Relaxed structures: Pm-3m FeNi3(100) on I4/mcm Fe2B(001)

2 cells of FeNi3(100) on 1 of Fe2B(001), with [01-1] along [010]; the film is strained by +2.5% and +2.5% in the plane and −2.8% along its normal. The learned potential PET-MAD placed the film on the substrate, for up to three pairs of terminations. DFT then relaxed up to 6 Å on each side of the interface, with the rest of the substrate held and the rest of the film rigid, and the same atoms of each slab alone.

The interface (12 B, 32 Fe and 24 Ni atoms), relaxed in r2SCAN+rVV10:
68
Lattice="5.0809 0 0 0 5.0809 0 0 0 38.4" pbc="T T F"
B 0 0 6.524
B 2.541 2.541 6.524
Fe 3.389 0.849 7.581
Fe 0.849 1.692 7.581
Fe 4.232 3.389 7.581
Fe 1.692 4.232 7.581
B 0 0 8.637
B 2.541 2.541 8.637
Fe 1.692 0.849 9.694
Fe 4.232 1.692 9.694
Fe 0.849 3.389 9.694
Fe 3.389 4.232 9.694
B 0 0 10.75
B 2.541 2.541 10.75
Fe 3.389 0.849 11.807
Fe 0.849 1.692 11.807
Fe 4.232 3.389 11.807
Fe 1.692 4.232 11.807
B 0 0 12.863
B 2.541 2.541 12.863
Fe 1.689 0.851 13.916
Fe 4.229 1.689 13.916
Fe 0.85 3.391 13.916
Fe 3.391 4.229 13.916
B 2.539 2.54 14.987
B 5.08 5.08 14.987
Fe 3.374 0.834 16.022
Fe 0.834 1.704 16.022
Fe 4.244 3.375 16.023
Fe 1.703 4.244 16.023
B 2.538 2.539 16.974
B 5.079 5.08 16.974
Fe 1.564 0.972 18.166
Fe 4.104 1.565 18.166
Fe 0.971 3.512 18.166
Fe 3.511 4.106 18.166
Ni 2.537 2.538 20.024
Ni 5.077 5.079 20.024
Fe 5.077 2.538 20.123
Fe 2.536 5.078 20.123
Ni 1.272 1.262 21.768
Ni 3.812 1.274 21.768
Ni 1.26 3.802 21.768
Ni 3.8 3.814 21.768
Ni 2.536 2.538 23.464
Fe 5.076 2.538 23.462
Fe 2.536 5.078 23.462
Ni 5.076 5.078 23.464
Ni 1.266 1.268 25.161
Ni 3.806 1.268 25.161
Ni 1.266 3.808 25.161
Ni 3.806 3.808 25.161
Ni 2.536 2.538 26.865
Fe 5.076 2.538 26.865
Fe 2.536 5.078 26.865
Ni 5.076 5.078 26.865
Ni 1.266 1.268 28.569
Ni 3.806 1.268 28.569
Ni 1.266 3.808 28.569
Ni 3.806 3.808 28.569
Ni 2.536 2.538 30.272
Fe 5.076 2.538 30.272
Fe 2.536 5.078 30.272
Ni 5.076 5.078 30.272
Ni 1.266 1.268 31.976
Ni 3.806 1.268 31.976
Ni 1.266 3.808 31.976
Ni 3.806 3.808 31.976

The strained slab of Pm-3m FeNi3(100) alone (8 Fe and 24 Ni atoms), relaxed in r2SCAN+rVV10:
32
Lattice="5.0809 0 0 0 5.0809 0 0 0 25.6" pbc="T T F"
Fe 5.074 2.537 6.841
Fe 2.533 5.077 6.841
Ni 2.534 2.537 6.905
Ni 5.074 5.077 6.905
Ni 1.263 1.266 8.533
Ni 3.804 1.266 8.533
Ni 1.263 3.807 8.533
Ni 3.804 3.807 8.533
Fe 5.074 2.537 10.241
Fe 2.533 5.077 10.241
Ni 2.533 2.537 10.25
Ni 5.074 5.077 10.25
Ni 1.263 1.266 11.948
Ni 3.804 1.266 11.948
Ni 1.263 3.807 11.948
Ni 3.804 3.807 11.948
Ni 2.533 2.537 13.652
Fe 5.074 2.537 13.652
Fe 2.533 5.077 13.652
Ni 5.074 5.077 13.652
Ni 1.263 1.266 15.356
Ni 3.804 1.266 15.356
Ni 1.263 3.807 15.356
Ni 3.804 3.807 15.356
Ni 2.533 2.537 17.059
Fe 5.074 2.537 17.059
Fe 2.533 5.077 17.059
Ni 5.074 5.077 17.059
Ni 1.263 1.266 18.763
Ni 3.804 1.266 18.763
Ni 1.263 3.807 18.763
Ni 3.804 3.807 18.763

The interface (12 B, 32 Fe and 24 Ni atoms), relaxed in r2SCAN+rVV10:
68
Lattice="5.0809 0 0 0 5.0809 0 0 0 38.4" pbc="T T F"
Fe 1.692 0.849 6.855
Fe 4.232 1.692 6.855
Fe 0.849 3.389 6.855
Fe 3.389 4.232 6.855
B 0 0 7.912
B 2.541 2.541 7.912
Fe 3.389 0.849 8.968
Fe 0.849 1.692 8.968
Fe 4.232 3.389 8.968
Fe 1.692 4.232 8.968
B 0 0 10.025
B 2.541 2.541 10.025
Fe 1.692 0.849 11.081
Fe 4.232 1.692 11.081
Fe 0.849 3.389 11.081
Fe 3.389 4.232 11.081
B 0 0 12.138
B 2.541 2.541 12.138
Fe 3.389 0.849 13.194
Fe 0.849 1.692 13.194
Fe 4.232 3.389 13.194
Fe 1.692 4.232 13.194
B 0 0 14.24
B 2.54 2.54 14.24
Fe 1.693 0.847 15.306
Fe 4.227 1.686 15.309
Fe 0.854 3.394 15.309
Fe 3.387 4.234 15.306
B 2.54 2.54 16.38
B -0.001 5.08 16.38
Fe 3.372 0.832 17.438
Fe 0.826 1.713 17.39
Fe 4.254 3.366 17.39
Fe 1.707 4.247 17.438
B 2.54 2.539 18.415
B 5.08 5.08 18.415
Ni 1.592 0.946 19.495
Ni 3.487 4.132 19.495
Fe 4.136 1.595 19.562
Fe 0.943 3.483 19.562
Ni 2.539 2.539 21.265
Ni 5.079 5.079 21.265
Ni 2.539 5.079 21.42
Ni 5.08 2.539 21.458
Ni 1.263 1.274 23.039
Fe 3.791 1.251 23.035
Fe 1.286 3.826 23.035
Ni 3.814 3.803 23.039
Ni 2.539 2.538 24.736
Ni 5.079 2.538 24.736
Ni 2.539 5.079 24.736
Ni 5.079 5.079 24.736
Ni 1.268 1.268 26.44
Fe 3.809 1.268 26.44
Fe 1.268 3.809 26.44
Ni 3.809 3.809 26.44
Ni 2.539 2.538 28.144
Ni 5.079 2.538 28.144
Ni 2.539 5.079 28.144
Ni 5.079 5.079 28.144
Ni 1.268 1.268 29.848
Fe 3.809 1.268 29.848
Fe 1.268 3.809 29.848
Ni 3.809 3.809 29.848
Ni 2.539 2.538 31.551
Ni 5.079 2.538 31.551
Ni 2.539 5.079 31.551
Ni 5.079 5.079 31.551

The interface (12 B, 32 Fe and 24 Ni atoms), relaxed in r2SCAN+rVV10:
68
Lattice="5.0809 0 0 0 5.0809 0 0 0 40.32" pbc="T T F"
B 0 0 7.33
Fe 3.389 0.849 8.386
Fe 0.849 1.692 8.386
Fe 4.232 3.389 8.386
Fe 1.692 4.232 8.386
B 0 0 9.443
B 2.541 2.541 9.443
Fe 1.692 0.849 10.499
Fe 4.232 1.692 10.499
Fe 0.849 3.389 10.499
Fe 3.389 4.232 10.499
B 0 0 11.555
B 2.541 2.541 11.555
Fe 3.389 0.849 12.612
Fe 0.849 1.692 12.612
Fe 4.232 3.389 12.612
Fe 1.692 4.232 12.612
B 0 0 13.668
B 2.541 2.541 13.668
Fe 1.68 0.837 14.722
Fe 4.245 1.683 14.723
Fe 0.837 3.399 14.724
Fe 3.401 4.244 14.723
B 2.541 2.541 15.702
B 0 0.001 15.845
Fe 3.358 0.878 16.835
Fe 0.881 1.721 16.845
Fe 4.202 3.362 16.845
Fe 1.725 4.204 16.835
B 0.001 0.001 17.785
B 2.541 2.542 18.026
Fe 1.64 0.775 18.969
Fe 4.284 1.648 18.968
Fe 0.799 3.436 18.969
Fe 3.442 4.309 18.969
B 2.542 2.542 19.924
Fe 3.577 0.923 21.09
Ni 1.014 1.613 21.059
Ni 4.069 3.473 21.058
Fe 1.505 4.163 21.09
Ni 0 0.004 22.809
Ni 2.541 2.545 22.825
Ni 2.54 0.004 22.97
Ni 0.001 2.545 22.952
Ni 1.275 1.262 24.577
Fe 3.822 1.293 24.562
Fe 1.259 3.797 24.563
Ni 3.807 3.827 24.576
Ni 0 0.005 26.269
Ni 2.541 0.005 26.269
Ni 0 2.545 26.269
Ni 2.541 2.545 26.269
Ni 1.271 1.275 27.972
Fe 3.811 1.275 27.972
Fe 1.271 3.815 27.972
Ni 3.811 3.815 27.972
Ni 0 0.005 29.676
Ni 2.541 0.005 29.676
Ni 0 2.545 29.676
Ni 2.541 2.545 29.676
Ni 1.271 1.275 31.38
Fe 3.811 1.275 31.38
Fe 1.271 3.815 31.38
Ni 3.811 3.815 31.38
Ni 0 0.005 33.084
Ni 2.541 0.005 33.084
Ni 0 2.545 33.084
Ni 2.541 2.545 33.084
